Relaxed surfaces of Tl2Sb2TeS2Se (P-1)

Miller indices refer to the conventional cell with roughly a = 12.6 Å, b = 6.1 Å, c = 6.1 Å, alpha = 93.3°, beta = 83.6°, gamma = 95.8°. A slab's termination, or an adsorbate's site, needn't be the most stable one. Unless it was free, the lattice is the bulk crystal's, which may come from another functional.

A (100) slab (4 S, 4 Sb, 2 Se, 2 Te and 4 Tl atoms), relaxed in r2SCAN+rVV10:
16
Lattice="6.1862 0 0 0.2564 6.1998 0 0 0 23.7711" pbc="T T F"
Te 0.813 2.606 7.156
S 3.869 5.213 7.484
Sb 4.079 2.715 7.564
Sb 1.341 5.422 7.644
Se 3.944 2.371 10.039
S 1.075 5.521 9.997
Tl 0.877 2.398 10.477
Tl 4.227 5.506 10.597
Tl 2.216 0.693 13.174
Tl 5.566 3.801 13.294
Se 2.499 3.828 13.732
S 5.367 0.679 13.774
Sb 5.101 0.778 16.127
Sb 2.364 3.484 16.207
S 2.573 0.987 16.287
Te 5.629 3.594 16.615

A (100) slab (4 S, 4 Sb, 2 Se, 2 Te and 4 Tl atoms), relaxed in r2SCAN+rVV10:
16
Lattice="6.1862 0 0 0.2564 6.1998 0 0 0 24.2528" pbc="T T F"
Tl 4.203 2.961 7.164
Tl 1.338 6.04 7.258
S 1.093 2.892 7.732
Se 4.454 6.085 7.901
Sb 0.878 2.951 10.095
S 4.514 3.165 10.313
Sb 4.309 5.67 10.37
Te 1.369 5.81 10.566
Te 0.613 2.445 13.687
Sb 3.86 2.585 13.883
S 3.655 5.091 13.94
Sb 1.104 5.304 14.158
Se 3.715 2.17 16.352
S 0.89 5.364 16.521
Tl 0.645 2.215 16.995
Tl 3.966 5.294 17.089

A (10-1) slab (12 S, 12 Sb, 6 Se, 6 Te and 12 Tl atoms), relaxed in r2SCAN+rVV10:
48
Lattice="6.1862 0 0 -1.9827 14.9631 0 0 0 30.9384" pbc="T T F"
Te 5.276 5.418 7.236
Sb 1.99 5.083 7.606
Se 2.06 2.782 8.565
Tl 5.129 2.569 8.936
Tl 1.585 14.346 8.904
S -1.382 13.879 9.245
S 2.237 6.541 9.626
Sb 4.775 6.544 9.822
Sb -1.167 11.949 10.577
S 1.37 11.857 10.978
S 5.078 4.606 11.184
Tl 1.926 4.1 11.538
Tl 0.423 0.981 11.574
Se 3.484 0.587 11.793
Te -1.058 8.761 12.525
Sb 1.885 8.56 12.782
Sb 1.588 13.312 12.967
Te -1.655 13.035 13.197
Se 2.009 6.285 13.841
Tl 3.661 2.742 14.14
Tl 5.08 5.88 14.102
S 0.545 2.288 14.431
S 2.103 9.995 14.837
Sb 4.648 9.911 15.142
Sb 0.769 0.351 15.796
S 3.314 0.267 16.101
S 4.872 7.974 16.507
Tl 0.337 4.382 16.837
Tl 1.756 7.519 16.799
Se 3.408 3.976 17.097
Te -1.097 12.189 17.741
Sb 1.847 11.912 17.972
Sb 3.532 1.702 18.156
Te 0.288 1.5 18.414
Se 1.933 9.674 19.145
Tl 3.491 6.161 19.4
Tl -1.192 9.281 19.365
S 0.339 5.656 19.754
S 2.065 13.368 19.96
Sb -1.585 13.275 20.361
Sb 0.642 3.717 21.116
S 3.18 3.721 21.312
S -1.37 11.346 21.694
Tl 0.288 7.693 22.003
Tl 1.849 10.878 22.034
Se 3.357 7.479 22.373
Sb 3.427 5.179 23.332
Te 0.141 4.844 23.702
